Relaxed structures: P21/c PrCuS2(001) on F-43m BAs(110)

2 cells of PrCuS2(001) on 6 of BAs(110), with [100] along [1-10]; the film is strained by +3.5% and −0.7% in the plane and −1.0% along its normal. The learned potential PET-MAD placed the film on the substrate, for up to three pairs of terminations. DFT then relaxed up to 6 Å on each side of the interface, with the rest of the substrate held and the rest of the film rigid, and the same atoms of each slab alone.

The strained slab of P21/c PrCuS2(001) alone (28 Cu, 28 Pr and 56 S atoms), relaxed in r2SCAN+rVV10:
112
Lattice="6.7606 0 0 0 14.3414 0 0 0 38.4" pbc="T T F"
S 3.354 3.345 7.509
S 3.354 10.515 7.509
Cu 5.159 2.878 8.801
Pr 4.186 5.652 8.779
Cu 5.159 10.048 8.801
Pr 4.186 12.823 8.779
S 0.007 4.648 8.994
S 0.007 11.818 8.994
S 5.895 0.854 9.262
S 5.895 8.025 9.262
Pr 1.609 2.404 9.495
Pr 1.609 9.575 9.495
Cu 0.373 6.521 10.471
Cu 0.373 13.692 10.471
S 2.605 7.106 10.626
S 2.605 14.277 10.626
S 3.78 3.848 10.891
S 3.78 11.018 10.891
Cu 6.096 4.283 11.189
Cu 6.096 11.454 11.189
Pr 4.733 1.413 12.058
Pr 4.733 8.584 12.058
S 0.595 2.681 12.316
S 0.595 9.852 12.316
S 6.313 6.269 12.704
S 6.313 13.44 12.704
Pr 2.163 5.071 12.87
Pr 2.163 12.241 12.87
Cu 0.83 0.722 13.771
Cu 0.83 7.892 13.771
S 3.103 0.242 14.138
S 3.103 7.413 14.138
S 4.299 3.47 14.175
S 4.299 10.641 14.175
Cu 6.569 2.983 14.54
Cu 6.569 10.154 14.54
Pr 5.207 5.829 15.477
Pr 5.207 12.999 15.477
S 1.086 4.603 15.659
S 1.086 11.773 15.659
S 0.042 1.015 16.015
S 0.042 8.186 16.015
Pr 2.678 2.248 16.202
Pr 2.678 9.419 16.202
Cu 1.321 6.572 17.132
Cu 1.321 13.743 17.132
S 4.787 3.828 17.539
S 3.588 7.057 17.501
S 4.787 10.998 17.539
S 3.588 14.228 17.501
Cu 0.3 4.314 17.911
Cu 0.3 11.485 17.911
Pr 5.698 1.468 18.836
Pr 5.698 8.639 18.836
S 1.578 2.695 19.03
S 1.578 9.866 19.03
S 0.532 6.282 19.374
S 0.532 13.453 19.374
Pr 3.174 5.052 19.566
Pr 3.174 12.222 19.566
Cu 1.812 0.722 20.499
Cu 1.812 7.892 20.499
S 4.085 0.242 20.866
S 5.281 3.47 20.902
S 4.085 7.413 20.866
S 5.281 10.641 20.902
Cu 0.79 2.983 21.267
Cu 0.79 10.154 21.267
Pr 6.189 5.829 22.204
Pr 6.189 12.999 22.204
S 2.067 4.603 22.387
S 2.067 11.773 22.387
S 1.023 1.015 22.743
S 1.023 8.186 22.743
Pr 3.659 2.248 22.93
Pr 3.659 9.419 22.93
Cu 2.303 6.572 23.86
Cu 2.303 13.743 23.86
S 4.57 7.057 24.229
S 4.57 14.228 24.229
S 5.769 3.828 24.267
S 5.769 10.998 24.267
Cu 1.281 4.314 24.639
Cu 1.281 11.485 24.639
Pr 6.697 1.484 25.559
Pr 6.697 8.654 25.559
S 2.545 2.69 25.735
S 2.545 9.861 25.735
S 1.513 6.279 26.096
S 1.513 13.45 26.096
Pr 4.136 5.005 26.337
Pr 4.136 12.176 26.337
Cu 2.787 0.719 27.213
Cu 2.787 7.89 27.213
S 5.074 0.246 27.571
S 5.074 7.417 27.571
S 6.287 3.532 27.817
S 6.287 10.703 27.817
Cu 1.753 2.951 27.96
Cu 1.753 10.122 27.96
Pr 0.492 5.99 29.008
Pr 0.492 13.161 29.008
S 2.973 4.462 29.189
S 2.973 11.633 29.189
S 2.108 1.07 29.434
S 2.108 8.24 29.434
Cu 3.802 6.502 29.466
Cu 3.802 13.673 29.466
Pr 4.683 2.123 29.672
Pr 4.683 9.294 29.672
S 5.47 6.943 30.965
S 5.47 14.113 30.965
